Relaxed structures from a DFT study of an adlayer of N(CH3)2 on Si-terminated tetragonal MoSi2(112)

They can include metastable forms and reference structures, such as a clean host or a free molecule. Learned potentials proposed many of the starting structures, and made any amorphous part.

A slab (C6H18Mo24N3Si60), relaxed in rev-vdW-DF2 with the first 48 atoms held:
111
Lattice="12.8556 0 0 -3.222 9.6417 0 0 0 25" pbc="T T F"
Si 3.178 3.18 6
Si 9.606 3.18 6
Si -0.039 6.394 6
Si 6.389 6.394 6
Si 3.172 9.608 6
Si 9.6 9.608 6
Si 5.609 2.397 6.673
Si 12.036 2.397 6.673
Si 2.392 5.611 6.673
Si 8.82 5.611 6.673
Si -0.825 8.825 6.673
Si 5.603 8.825 6.673
Mo 1.581 1.583 7.321
Mo 8.009 1.583 7.321
Mo 4.793 4.797 7.321
Mo 11.22 4.797 7.321
Mo 1.576 8.011 7.321
Mo 8.004 8.011 7.321
Si 3.982 0.769 7.968
Si 10.41 0.769 7.968
Si 0.765 3.983 7.968
Si 7.193 3.983 7.968
Si 3.977 7.197 7.968
Si 10.404 7.197 7.968
Si 3.196 3.199 8.641
Si 9.624 3.199 8.641
Si -0.02 6.413 8.641
Si 6.407 6.413 8.641
Si 3.191 9.627 8.641
Si 9.619 9.627 8.641
Mo 5.597 2.385 9.289
Mo 12.024 2.385 9.289
Mo 2.38 5.599 9.289
Mo 8.808 5.599 9.289
Mo -0.836 8.813 9.289
Mo 5.591 8.813 9.289
Si 1.57 1.571 9.937
Si 7.997 1.571 9.937
Si 4.781 4.785 9.937
Si 11.209 4.785 9.937
Si 1.564 7.999 9.937
Si 7.992 7.999 9.937
Si 4 0.787 10.609
Si 10.428 0.787 10.609
Si 0.784 4.001 10.609
Si 7.212 4.001 10.609
Si 3.995 7.215 10.609
Si 10.423 7.215 10.609
Mo 3.196 3.192 11.247
Mo 9.618 3.195 11.259
Mo -0.031 6.411 11.253
Mo 6.408 6.403 11.254
Mo 3.188 9.622 11.253
Mo 9.616 9.62 11.258
Si 5.614 2.403 11.84
Si 8.814 5.629 11.842
Si 5.608 8.834 11.848
Si 12.037 2.405 11.876
Si 2.397 5.619 11.859
Si -0.815 8.826 11.857
Si 1.596 1.57 12.745
Si 8.008 1.575 12.722
Si 11.243 4.773 12.739
Si 8.008 7.998 12.738
Si 4.782 4.794 12.755
Si 1.573 7.99 12.793
Mo 0.807 4.01 13.139
Mo 4.01 7.225 13.142
Mo 4.016 0.794 13.154
Mo 10.443 0.799 13.151
Mo 7.232 4.019 13.169
Mo -2.408 7.243 13.177
Si 3.18 3.167 13.831
Si -0.011 6.349 13.842
Si 3.198 9.584 13.846
Si 9.623 9.588 13.829
Si 9.645 3.109 13.859
Si 6.407 6.362 13.855
Si 5.682 2.387 14.292
Si 9.081 5.481 14.284
Si 5.751 8.771 14.306
Si -0.498 2.27 14.5
Si 2.545 5.573 14.488
Si -0.644 8.779 14.496
N -0.692 2.316 16.238
N 2.614 5.562 16.223
N -0.685 8.787 16.23
H -0.714 4.424 16.268
H 3.417 7.505 16.314
H 3.735 0.868 16.375
H -1.919 7.088 16.383
H 12.072 0.228 16.534
H 1.78 3.635 16.455
C -1.097 3.572 16.852
H 10.652 3.661 16.904
C 3.211 0.156 17.028
C 11.714 1.159 16.997
C 3.155 6.675 16.984
C -1.39 7.802 17.03
H 10.607 1.105 17.057
C 2.256 4.426 17.053
H 3.151 4 17.547
H 4.065 6.377 17.54
H 2.485 0.719 17.646
H 2.413 7.041 17.721
H -0.685 7.239 17.674
H -2.135 8.287 17.689
H 0.73 9.336 17.709
H 1.548 4.73 17.847
H -0.703 3.644 17.881
H 12.113 1.207 18.026

A slab (C6H18Mo24N3Si60), relaxed in rev-vdW-DF2 with the first 48 atoms held:
111
Lattice="12.8556 0 0 -3.222 9.6417 0 0 0 25" pbc="T T F"
Si 3.178 3.18 6
Si 9.606 3.18 6
Si -0.039 6.394 6
Si 6.389 6.394 6
Si 3.172 9.608 6
Si 9.6 9.608 6
Si 5.609 2.397 6.673
Si 12.036 2.397 6.673
Si 2.392 5.611 6.673
Si 8.82 5.611 6.673
Si -0.825 8.825 6.673
Si 5.603 8.825 6.673
Mo 1.581 1.583 7.321
Mo 8.009 1.583 7.321
Mo 4.793 4.797 7.321
Mo 11.22 4.797 7.321
Mo 1.576 8.011 7.321
Mo 8.004 8.011 7.321
Si 3.982 0.769 7.968
Si 10.41 0.769 7.968
Si 0.765 3.983 7.968
Si 7.193 3.983 7.968
Si 3.977 7.197 7.968
Si 10.404 7.197 7.968
Si 3.196 3.199 8.641
Si 9.624 3.199 8.641
Si -0.02 6.413 8.641
Si 6.407 6.413 8.641
Si 3.191 9.627 8.641
Si 9.619 9.627 8.641
Mo 5.597 2.385 9.289
Mo 12.024 2.385 9.289
Mo 2.38 5.599 9.289
Mo 8.808 5.599 9.289
Mo -0.836 8.813 9.289
Mo 5.591 8.813 9.289
Si 1.57 1.571 9.937
Si 7.997 1.571 9.937
Si 4.781 4.785 9.937
Si 11.209 4.785 9.937
Si 1.564 7.999 9.937
Si 7.992 7.999 9.937
Si 4 0.787 10.609
Si 10.428 0.787 10.609
Si 0.784 4.001 10.609
Si 7.212 4.001 10.609
Si 3.995 7.215 10.609
Si 10.423 7.215 10.609
Mo 3.196 3.193 11.247
Mo 9.618 3.195 11.259
Mo -0.031 6.411 11.253
Mo 6.408 6.403 11.254
Mo 3.188 9.622 11.253
Mo 9.616 9.62 11.258
Si 5.614 2.403 11.84
Si 8.814 5.629 11.842
Si 5.608 8.834 11.848
Si 12.037 2.405 11.876
Si 2.396 5.619 11.859
Si -0.815 8.826 11.857
Si 1.596 1.569 12.746
Si 8.009 1.575 12.722
Si 11.243 4.773 12.739
Si 8.008 7.998 12.738
Si 4.782 4.794 12.754
Si 1.573 7.99 12.793
Mo 0.807 4.01 13.139
Mo 4.01 7.225 13.142
Mo 4.017 0.794 13.155
Mo 10.443 0.799 13.151
Mo 7.232 4.019 13.169
Mo -2.408 7.242 13.177
Si 3.18 3.167 13.831
Si -0.011 6.349 13.842
Si 3.198 9.585 13.846
Si 9.624 9.588 13.829
Si 9.645 3.109 13.859
Si 6.407 6.363 13.855
Si 5.682 2.386 14.292
Si 9.081 5.482 14.284
Si 5.75 8.772 14.306
Si -0.499 2.27 14.5
Si 2.546 5.572 14.488
Si -0.641 8.777 14.496
N -0.695 2.315 16.238
N 2.613 5.565 16.223
N -0.684 8.789 16.23
H -0.697 4.423 16.271
H 3.395 7.517 16.308
H 3.723 0.878 16.372
H -1.903 7.079 16.386
H 12.045 0.228 16.529
H 1.794 3.632 16.459
C -1.088 3.574 16.853
H 10.662 3.673 16.905
C 3.193 0.171 17.026
C 11.7 1.162 16.995
C 3.136 6.688 16.982
C -1.394 7.808 17.031
H 10.592 1.121 17.058
C 2.262 4.428 17.056
H 4.046 6.402 17.546
H 2.455 0.738 17.625
H 3.161 4.011 17.552
H 2.385 7.05 17.71
H -0.696 7.263 17.697
H -2.157 8.294 17.669
H 0.704 9.364 17.724
H 1.551 4.729 17.848
H -0.694 3.642 17.883
H 12.102 1.203 18.024

A slab (C6H18Mo24N3Si60), relaxed in rev-vdW-DF2 with the first 48 atoms held:
111
Lattice="12.8556 0 0 -3.222 9.6417 0 0 0 25" pbc="T T F"
Si 3.178 3.18 6
Si 9.606 3.18 6
Si -0.039 6.394 6
Si 6.389 6.394 6
Si 3.172 9.608 6
Si 9.6 9.608 6
Si 5.609 2.397 6.673
Si 12.036 2.397 6.673
Si 2.392 5.611 6.673
Si 8.82 5.611 6.673
Si -0.825 8.825 6.673
Si 5.603 8.825 6.673
Mo 1.581 1.583 7.321
Mo 8.009 1.583 7.321
Mo 4.793 4.797 7.321
Mo 11.22 4.797 7.321
Mo 1.576 8.011 7.321
Mo 8.004 8.011 7.321
Si 3.982 0.769 7.968
Si 10.41 0.769 7.968
Si 0.765 3.983 7.968
Si 7.193 3.983 7.968
Si 3.977 7.197 7.968
Si 10.404 7.197 7.968
Si 3.196 3.199 8.641
Si 9.624 3.199 8.641
Si -0.02 6.413 8.641
Si 6.407 6.413 8.641
Si 3.191 9.627 8.641
Si 9.619 9.627 8.641
Mo 5.597 2.385 9.289
Mo 12.024 2.385 9.289
Mo 2.38 5.599 9.289
Mo 8.808 5.599 9.289
Mo -0.836 8.813 9.289
Mo 5.591 8.813 9.289
Si 1.57 1.571 9.937
Si 7.997 1.571 9.937
Si 4.781 4.785 9.937
Si 11.209 4.785 9.937
Si 1.564 7.999 9.937
Si 7.992 7.999 9.937
Si 4 0.787 10.609
Si 10.428 0.787 10.609
Si 0.784 4.001 10.609
Si 7.212 4.001 10.609
Si 3.995 7.215 10.609
Si 10.423 7.215 10.609
Mo 3.197 3.193 11.247
Mo 9.618 3.195 11.26
Mo -0.031 6.411 11.253
Mo 6.408 6.403 11.254
Mo 3.188 9.622 11.253
Mo 9.616 9.62 11.258
Si 5.614 2.403 11.84
Si 8.814 5.629 11.842
Si 5.608 8.834 11.848
Si 12.037 2.404 11.876
Si 2.396 5.619 11.859
Si -0.815 8.826 11.857
Si 1.595 1.569 12.746
Si 8.009 1.575 12.721
Si 11.243 4.773 12.739
Si 8.008 7.998 12.738
Si 4.782 4.795 12.754
Si 1.573 7.991 12.793
Mo 0.807 4.009 13.138
Mo 4.01 7.225 13.142
Mo 4.017 0.794 13.155
Mo 10.443 0.799 13.152
Mo 7.232 4.019 13.169
Mo -2.408 7.243 13.177
Si 3.18 3.167 13.83
Si -0.01 6.348 13.841
Si 3.199 9.584 13.846
Si 9.624 9.588 13.83
Si 9.645 3.108 13.86
Si 6.407 6.363 13.855
Si 5.684 2.385 14.292
Si 9.082 5.481 14.284
Si 5.75 8.771 14.306
Si -0.497 2.272 14.5
Si 2.548 5.569 14.488
Si -0.642 8.777 14.496
N -0.689 2.32 16.238
N 2.615 5.56 16.223
N -0.681 8.785 16.23
H -0.654 4.428 16.273
H 3.35 7.53 16.312
H 3.738 0.866 16.375
H -1.912 7.083 16.383
H 12.022 0.235 16.53
H 1.832 3.612 16.46
C -1.058 3.586 16.855
H 10.693 3.704 16.91
C 3.21 0.157 17.028
C 11.692 1.174 16.997
C 3.131 6.687 16.982
C -1.393 7.804 17.03
H 10.584 1.149 17.064
C 2.304 4.409 17.053
H 3.221 4.001 17.523
H 4.062 6.419 17.518
H 2.48 0.724 17.639
H 2.39 7.021 17.734
H -0.694 7.249 17.687
H -2.147 8.293 17.677
H 0.724 9.34 17.716
H -0.66 3.645 17.884
H 1.608 4.691 17.866
H 12.098 1.21 18.024

A slab (C6H18Mo24N3Si60), relaxed in rev-vdW-DF2 with the first 48 atoms held:
111
Lattice="12.8556 0 0 -3.222 9.6417 0 0 0 25" pbc="T T F"
Si 3.178 3.18 6
Si 9.606 3.18 6
Si -0.039 6.394 6
Si 6.389 6.394 6
Si 3.172 9.608 6
Si 9.6 9.608 6
Si 5.609 2.397 6.673
Si 12.036 2.397 6.673
Si 2.392 5.611 6.673
Si 8.82 5.611 6.673
Si -0.825 8.825 6.673
Si 5.603 8.825 6.673
Mo 1.581 1.583 7.321
Mo 8.009 1.583 7.321
Mo 4.793 4.797 7.321
Mo 11.22 4.797 7.321
Mo 1.576 8.011 7.321
Mo 8.004 8.011 7.321
Si 3.982 0.769 7.968
Si 10.41 0.769 7.968
Si 0.765 3.983 7.968
Si 7.193 3.983 7.968
Si 3.977 7.197 7.968
Si 10.404 7.197 7.968
Si 3.196 3.199 8.641
Si 9.624 3.199 8.641
Si -0.02 6.413 8.641
Si 6.407 6.413 8.641
Si 3.191 9.627 8.641
Si 9.619 9.627 8.641
Mo 5.597 2.385 9.289
Mo 12.024 2.385 9.289
Mo 2.38 5.599 9.289
Mo 8.808 5.599 9.289
Mo -0.836 8.813 9.289
Mo 5.591 8.813 9.289
Si 1.57 1.571 9.937
Si 7.997 1.571 9.937
Si 4.781 4.785 9.937
Si 11.209 4.785 9.937
Si 1.564 7.999 9.937
Si 7.992 7.999 9.937
Si 4 0.787 10.609
Si 10.428 0.787 10.609
Si 0.784 4.001 10.609
Si 7.212 4.001 10.609
Si 3.995 7.215 10.609
Si 10.423 7.215 10.609
Mo 3.197 3.192 11.247
Mo 9.618 3.195 11.26
Mo -0.031 6.412 11.253
Mo 6.408 6.403 11.254
Mo 3.188 9.622 11.253
Mo 9.616 9.62 11.258
Si 5.614 2.403 11.84
Si 8.814 5.629 11.842
Si 5.608 8.834 11.849
Si 12.037 2.404 11.875
Si 2.396 5.62 11.859
Si -0.815 8.826 11.857
Si 1.595 1.568 12.748
Si 8.009 1.575 12.721
Si 11.243 4.773 12.739
Si 8.008 7.999 12.739
Si 4.782 4.795 12.753
Si 1.573 7.991 12.793
Mo 0.807 4.008 13.136
Mo 4.01 7.225 13.142
Mo 4.017 0.795 13.155
Mo 10.444 0.8 13.153
Mo 7.232 4.019 13.169
Mo -2.407 7.243 13.178
Si 3.181 3.168 13.828
Si -0.01 6.348 13.841
Si 3.199 9.585 13.845
Si 9.624 9.59 13.832
Si 9.644 3.109 13.861
Si 6.407 6.363 13.856
Si 5.684 2.385 14.293
Si 9.082 5.481 14.285
Si 5.748 8.771 14.307
Si -0.503 2.279 14.499
Si 2.55 5.563 14.487
Si -0.646 8.781 14.496
N -0.691 2.336 16.236
N 2.617 5.556 16.223
N -0.685 8.788 16.23
H -0.553 4.439 16.277
H 3.243 7.564 16.308
H 3.762 0.849 16.378
H -1.938 7.103 16.38
H 11.917 0.259 16.522
H 1.928 3.574 16.467
C -0.994 3.616 16.859
H 10.765 3.788 16.922
C 3.212 0.155 17.029
C 11.64 1.212 16.996
C 3.08 6.708 16.978
C -1.423 7.825 17.028
H 10.533 1.243 17.073
C 2.383 4.386 17.052
H 3.331 4.015 17.491
H 4.032 6.493 17.502
H 2.484 0.739 17.625
H 2.332 6.998 17.741
H -0.743 7.271 17.704
H -2.184 8.329 17.655
H 0.708 9.329 17.731
H -0.587 3.652 17.885
H 1.701 4.631 17.887
H 12.056 1.224 18.02

A slab (C8H24Mo24N4Si60), relaxed in rev-vdW-DF2 with the first 48 atoms held:
120
Lattice="12.8556 0 0 -3.222 9.6417 0 0 0 25" pbc="T T F"
Si 3.178 3.18 6
Si 9.606 3.18 6
Si -0.039 6.394 6
Si 6.389 6.394 6
Si 3.172 9.608 6
Si 9.6 9.608 6
Si 5.609 2.397 6.673
Si 12.036 2.397 6.673
Si 2.392 5.611 6.673
Si 8.82 5.611 6.673
Si -0.825 8.825 6.673
Si 5.603 8.825 6.673
Mo 1.581 1.583 7.321
Mo 8.009 1.583 7.321
Mo 4.793 4.797 7.321
Mo 11.22 4.797 7.321
Mo 1.576 8.011 7.321
Mo 8.004 8.011 7.321
Si 3.982 0.769 7.968
Si 10.41 0.769 7.968
Si 0.765 3.983 7.968
Si 7.193 3.983 7.968
Si 3.977 7.197 7.968
Si 10.404 7.197 7.968
Si 3.196 3.199 8.641
Si 9.624 3.199 8.641
Si -0.02 6.413 8.641
Si 6.407 6.413 8.641
Si 3.191 9.627 8.641
Si 9.619 9.627 8.641
Mo 5.597 2.385 9.289
Mo 12.024 2.385 9.289
Mo 2.38 5.599 9.289
Mo 8.808 5.599 9.289
Mo -0.836 8.813 9.289
Mo 5.591 8.813 9.289
Si 1.57 1.571 9.937
Si 7.997 1.571 9.937
Si 4.781 4.785 9.937
Si 11.209 4.785 9.937
Si 1.564 7.999 9.937
Si 7.992 7.999 9.937
Si 4 0.787 10.609
Si 10.428 0.787 10.609
Si 0.784 4.001 10.609
Si 7.212 4.001 10.609
Si 3.995 7.215 10.609
Si 10.423 7.215 10.609
Mo 3.196 3.193 11.243
Mo -0.019 6.41 11.249
Mo 9.621 3.196 11.259
Mo 6.407 6.407 11.252
Mo 3.189 9.624 11.251
Mo 9.612 9.626 11.256
Si 5.616 2.403 11.846
Si 5.607 8.84 11.845
Si 12.042 2.404 11.871
Si 2.393 5.618 11.861
Si 8.819 5.623 11.876
Si -0.819 8.828 11.864
Si 8.013 1.579 12.729
Si 4.779 4.795 12.734
Si 1.587 1.563 12.76
Si 11.233 4.782 12.756
Si 1.576 7.997 12.773
Si 8.018 7.992 12.754
Mo 4.017 0.796 13.149
Mo 0.806 4.003 13.137
Mo -2.413 7.224 13.144
Mo 4.008 7.225 13.139
Mo 10.447 0.808 13.164
Mo 7.224 4.015 13.152
Si 3.182 3.16 13.816
Si 9.631 3.155 13.84
Si -0.016 6.34 13.832
Si 3.193 9.584 13.844
Si 9.633 9.571 13.84
Si 6.401 6.337 13.851
Si 5.683 2.4 14.301
Si 5.771 8.749 14.291
Si -0.577 2.322 14.5
Si 2.565 5.543 14.482
Si 9.08 5.512 14.496
Si -0.623 8.734 14.49
N -0.734 2.371 16.236
N 2.686 5.524 16.222
N 8.829 5.576 16.23
N -0.544 8.715 16.227
H 3.483 1.013 16.321
H -0.151 4.393 16.337
H 3.171 7.571 16.313
H 9.111 7.663 16.286
H 11.443 0.386 16.447
H 2.18 3.49 16.482
H 8.397 3.526 16.492
H -1.368 6.785 16.451
C 8.594 6.872 16.849
C -0.708 3.652 16.929
H 7.51 7.119 16.872
C 3.21 0.187 16.992
C 11.444 1.337 16.998
C 2.659 4.315 17.029
C 8.17 4.499 16.951
H 7.065 4.619 16.953
C 3.187 6.677 16.952
H 11.124 4.046 17.092
C -0.882 7.567 17.051
H 10.386 1.605 17.206
H 3.684 3.998 17.311
H 4.23 6.523 17.299
H 0.026 7.135 17.518
H 0.892 9.529 17.559
H 2.461 0.558 17.719
H 2.561 6.87 17.843
H -0.22 3.547 17.915
H 8.963 6.877 17.89
H -1.574 7.858 17.863
H 11.952 1.182 17.968
H 2.091 4.484 17.962
H 8.516 4.48 18

A slab (C8H24Mo24N4Si60), relaxed in rev-vdW-DF2 with the first 48 atoms held:
120
Lattice="12.8556 0 0 -3.222 9.6417 0 0 0 25" pbc="T T F"
Si 3.178 3.18 6
Si 9.606 3.18 6
Si -0.039 6.394 6
Si 6.389 6.394 6
Si 3.172 9.608 6
Si 9.6 9.608 6
Si 5.609 2.397 6.673
Si 12.036 2.397 6.673
Si 2.392 5.611 6.673
Si 8.82 5.611 6.673
Si -0.825 8.825 6.673
Si 5.603 8.825 6.673
Mo 1.581 1.583 7.321
Mo 8.009 1.583 7.321
Mo 4.793 4.797 7.321
Mo 11.22 4.797 7.321
Mo 1.576 8.011 7.321
Mo 8.004 8.011 7.321
Si 3.982 0.769 7.968
Si 10.41 0.769 7.968
Si 0.765 3.983 7.968
Si 7.193 3.983 7.968
Si 3.977 7.197 7.968
Si 10.404 7.197 7.968
Si 3.196 3.199 8.641
Si 9.624 3.199 8.641
Si -0.02 6.413 8.641
Si 6.407 6.413 8.641
Si 3.191 9.627 8.641
Si 9.619 9.627 8.641
Mo 5.597 2.385 9.289
Mo 12.024 2.385 9.289
Mo 2.38 5.599 9.289
Mo 8.808 5.599 9.289
Mo -0.836 8.813 9.289
Mo 5.591 8.813 9.289
Si 1.57 1.571 9.937
Si 7.997 1.571 9.937
Si 4.781 4.785 9.937
Si 11.209 4.785 9.937
Si 1.564 7.999 9.937
Si 7.992 7.999 9.937
Si 4 0.787 10.609
Si 10.428 0.787 10.609
Si 0.784 4.001 10.609
Si 7.212 4.001 10.609
Si 3.995 7.215 10.609
Si 10.423 7.215 10.609
Mo 3.187 9.626 11.246
Mo 9.614 9.627 11.246
Mo 3.188 3.198 11.254
Mo 9.616 3.198 11.254
Mo -0.019 6.41 11.259
Mo 6.409 6.41 11.259
Si 5.624 2.402 11.842
Si 12.051 2.402 11.842
Si 2.401 5.609 11.875
Si 8.828 5.608 11.875
Si -0.821 8.83 11.862
Si 5.606 8.831 11.862
Si 1.579 1.578 12.741
Si 8.007 1.577 12.742
Si 4.768 4.807 12.751
Si 11.196 4.808 12.751
Si 1.564 8.02 12.753
Si 7.991 8.02 12.753
Mo 4.013 0.8 13.143
Mo 10.441 0.799 13.143
Mo 4.004 7.233 13.143
Mo 10.431 7.234 13.142
Mo 0.794 4.016 13.158
Mo 7.222 4.017 13.159
Si -0.081 6.42 13.839
Si 6.347 6.418 13.839
Si 3.148 9.62 13.823
Si 9.575 9.62 13.822
Si 3.123 3.203 13.854
Si 9.551 3.204 13.855
Si 5.539 2.546 14.287
Si 11.967 2.547 14.287
Si 2.284 5.882 14.497
Si 8.709 5.886 14.497
Si -0.89 9.008 14.487
Si 5.542 9.001 14.488
N 2.335 5.685 16.236
N 8.762 5.696 16.237
N -0.905 9.092 16.223
N 5.524 9.078 16.224
H 4.293 0.168 16.306
H 10.7 0.21 16.312
H 4.431 5.871 16.28
H 10.853 5.925 16.284
H 0.269 5.373 16.514
H 6.7 5.357 16.511
H 3.58 8.282 16.46
H 9.986 8.352 16.464
H 3.818 4.305 16.896
H 10.272 4.353 16.912
C 3.62 5.399 16.856
C 10.051 5.442 16.861
H 1.288 4.005 17.036
H 7.738 4.008 17.049
C 1.227 5.114 16.984
C 7.661 5.115 16.987
C 4.367 8.775 17.05
C 0.224 9.611 16.977
C 6.636 9.625 16.982
C -2.069 8.827 17.051
H 0.756 0.123 17.488
H 7.167 0.058 17.493
H 3.185 0.914 17.495
H 9.57 0.919 17.504
H 0.55 8.88 17.743
H 6.982 8.902 17.745
H 3.648 5.786 17.89
H 10.068 5.838 17.892
H 4.646 8.102 17.881
H -1.809 8.151 17.886
H 1.227 5.508 18.017
H 7.651 5.519 18.016

A slab (C8H24Mo24N4Si60), relaxed in rev-vdW-DF2 with the first 48 atoms held:
120
Lattice="12.8556 0 0 -3.222 9.6417 0 0 0 25" pbc="T T F"
Si 3.178 3.18 6
Si 9.606 3.18 6
Si -0.039 6.394 6
Si 6.389 6.394 6
Si 3.172 9.608 6
Si 9.6 9.608 6
Si 5.609 2.397 6.673
Si 12.036 2.397 6.673
Si 2.392 5.611 6.673
Si 8.82 5.611 6.673
Si -0.825 8.825 6.673
Si 5.603 8.825 6.673
Mo 1.581 1.583 7.321
Mo 8.009 1.583 7.321
Mo 4.793 4.797 7.321
Mo 11.22 4.797 7.321
Mo 1.576 8.011 7.321
Mo 8.004 8.011 7.321
Si 3.982 0.769 7.968
Si 10.41 0.769 7.968
Si 0.765 3.983 7.968
Si 7.193 3.983 7.968
Si 3.977 7.197 7.968
Si 10.404 7.197 7.968
Si 3.196 3.199 8.641
Si 9.624 3.199 8.641
Si -0.02 6.413 8.641
Si 6.407 6.413 8.641
Si 3.191 9.627 8.641
Si 9.619 9.627 8.641
Mo 5.597 2.385 9.289
Mo 12.024 2.385 9.289
Mo 2.38 5.599 9.289
Mo 8.808 5.599 9.289
Mo -0.836 8.813 9.289
Mo 5.591 8.813 9.289
Si 1.57 1.571 9.937
Si 7.997 1.571 9.937
Si 4.781 4.785 9.937
Si 11.209 4.785 9.937
Si 1.564 7.999 9.937
Si 7.992 7.999 9.937
Si 4 0.787 10.609
Si 10.428 0.787 10.609
Si 0.784 4.001 10.609
Si 7.212 4.001 10.609
Si 3.995 7.215 10.609
Si 10.423 7.215 10.609
Mo 6.404 6.41 11.243
Mo 3.183 9.626 11.25
Mo 3.198 3.192 11.255
Mo 9.623 3.194 11.254
Mo -0.022 6.41 11.254
Mo 9.614 9.627 11.257
Si -0.819 8.832 11.842
Si 5.62 8.831 11.84
Si 5.62 2.395 11.865
Si 12.027 2.416 11.874
Si 2.392 5.617 11.861
Si 8.831 5.614 11.863
Si 1.583 1.587 12.726
Si 4.788 4.794 12.747
Si 1.585 7.99 12.734
Si 7.988 1.589 12.757
Si 11.207 4.784 12.812
Si 8.002 8.002 12.754
Mo 7.219 4.019 13.137
Mo 4.011 7.224 13.142
Mo 4.017 0.799 13.162
Mo 10.438 0.801 13.152
Mo 0.808 4.009 13.151
Mo 10.434 7.23 13.152
Si 3.182 3.171 13.831
Si 9.584 3.165 13.849
Si -0.016 6.347 13.848
Si 6.374 6.391 13.82
Si 3.139 9.613 13.841
Si 9.612 9.611 13.832
Si -0.708 8.784 14.29
Si 5.592 8.919 14.289
Si -0.615 2.333 14.499
Si 5.595 2.574 14.494
Si 2.55 5.592 14.49
Si 8.79 5.734 14.488
N 12.031 2.343 16.241
N 5.66 2.352 16.229
N 2.628 5.58 16.222
N 8.705 5.889 16.221
H 7.742 2.697 16.28
H -0.897 4.451 16.295
H 3.779 7.339 16.306
H 6.802 4.991 16.421
H -2.282 6.851 16.351
H 11.931 0.251 16.509
H 3.632 1.824 16.487
H 1.523 3.797 16.455
H 7.244 1.094 16.89
C 6.965 2.169 16.851
H 10.467 3.649 16.86
C 11.576 3.583 16.854
H 4.787 0.554 16.972
H 10.437 1.116 16.961
C 11.547 1.176 16.962
C 4.611 1.652 16.954
C 7.528 5.568 17.011
C 3.33 6.599 16.983
C 9.704 6.619 16.983
C 2.025 4.563 17.064
H 7.03 6.492 17.369
H 9.295 7.573 17.372
H 4.137 6.149 17.593
H 2.795 4.067 17.685
H 1.277 5.008 17.748
H 2.639 7.127 17.669
H 6.96 2.555 17.886
H -0.925 3.651 17.898
H 7.805 4.97 17.9
H 10.046 6.023 17.85
H 11.889 1.216 18.012
H 4.571 2.009 17.999

A slab (C10H30Mo24N5Si60), relaxed in rev-vdW-DF2 with the first 48 atoms held:
129
Lattice="12.8556 0 0 -3.222 9.6417 0 0 0 25" pbc="T T F"
Si 3.178 3.18 6
Si 9.606 3.18 6
Si -0.039 6.394 6
Si 6.389 6.394 6
Si 3.172 9.608 6
Si 9.6 9.608 6
Si 5.609 2.397 6.673
Si 12.036 2.397 6.673
Si 2.392 5.611 6.673
Si 8.82 5.611 6.673
Si -0.825 8.825 6.673
Si 5.603 8.825 6.673
Mo 1.581 1.583 7.321
Mo 8.009 1.583 7.321
Mo 4.793 4.797 7.321
Mo 11.22 4.797 7.321
Mo 1.576 8.011 7.321
Mo 8.004 8.011 7.321
Si 3.982 0.769 7.968
Si 10.41 0.769 7.968
Si 0.765 3.983 7.968
Si 7.193 3.983 7.968
Si 3.977 7.197 7.968
Si 10.404 7.197 7.968
Si 3.196 3.199 8.641
Si 9.624 3.199 8.641
Si -0.02 6.413 8.641
Si 6.407 6.413 8.641
Si 3.191 9.627 8.641
Si 9.619 9.627 8.641
Mo 5.597 2.385 9.289
Mo 12.024 2.385 9.289
Mo 2.38 5.599 9.289
Mo 8.808 5.599 9.289
Mo -0.836 8.813 9.289
Mo 5.591 8.813 9.289
Si 1.57 1.571 9.937
Si 7.997 1.571 9.937
Si 4.781 4.785 9.937
Si 11.209 4.785 9.937
Si 1.564 7.999 9.937
Si 7.992 7.999 9.937
Si 4 0.787 10.609
Si 10.428 0.787 10.609
Si 0.784 4.001 10.609
Si 7.212 4.001 10.609
Si 3.995 7.215 10.609
Si 10.423 7.215 10.609
Mo 9.624 3.193 11.248
Mo 6.401 6.412 11.237
Mo 3.192 9.624 11.247
Mo 3.198 3.198 11.253
Mo -0.019 6.413 11.258
Mo 9.614 9.629 11.264
Si 5.617 8.831 11.84
Si 5.62 2.394 11.864
Si 12.036 2.411 11.872
Si 2.389 5.616 11.863
Si 8.835 5.618 11.862
Si -0.823 8.833 11.877
Si 7.989 1.587 12.75
Si 4.785 4.79 12.735
Si 1.575 8.002 12.747
Si 1.589 1.577 12.763
Si 11.209 4.783 12.799
Si 8.004 8.005 12.754
Mo 4.018 0.795 13.134
Mo 7.223 4.025 13.122
Mo 4.007 7.222 13.143
Mo 10.421 7.216 13.135
Mo 10.44 0.805 13.157
Mo 0.806 4.013 13.151
Si 3.189 3.147 13.835
Si 9.577 3.174 13.835
Si -0.044 6.371 13.836
Si 6.367 6.383 13.804
Si 3.129 9.603 13.844
Si 9.633 9.589 13.847
Si 5.604 8.898 14.286
Si -0.686 2.392 14.493
Si 5.64 2.54 14.468
Si 2.545 5.575 14.487
Si 8.777 5.746 14.487
Si -0.647 8.747 14.505
N 5.795 2.356 16.204
N 11.939 2.437 16.234
H 7.87 2.752 16.194
N 2.665 5.53 16.223
N 8.604 5.896 16.214
H -0.69 4.537 16.283
H 3.821 7.286 16.324
N -0.664 8.774 16.261
H 1.453 0.933 16.358
H 1.597 3.723 16.442
H 6.744 4.902 16.367
H 10.346 7.062 16.355
H 11.482 0.39 16.472
H 3.806 1.76 16.502
H 0.576 7.081 16.485
H 7.43 1.114 16.76
C 7.125 2.184 16.77
C -1.183 3.732 16.849
C 11.268 1.36 16.943
H 10.166 1.494 16.95
H 10.583 3.95 16.867
C 1.804 0.119 17.01
H 5.013 0.53 16.961
C 4.796 1.619 16.952
C 2.162 4.446 17.049
C 7.419 5.527 16.967
C 3.468 6.477 16.979
C 9.509 6.727 16.983
C 0.026 7.811 17.096
H 6.865 6.433 17.287
H 4.349 5.978 17.427
H 8.986 7.625 17.371
H 2.998 3.914 17.542
H -2.307 9.31 17.494
H 2.422 0.564 17.812
H 7.146 2.532 17.818
H 1.495 4.831 17.843
H 2.877 6.923 17.802
H -0.677 7.258 17.751
H 0.759 8.316 17.756
H -0.811 3.751 17.89
H 7.694 4.965 17.88
H 9.912 6.175 17.856
H 11.615 1.326 17.993
H 4.764 1.972 18
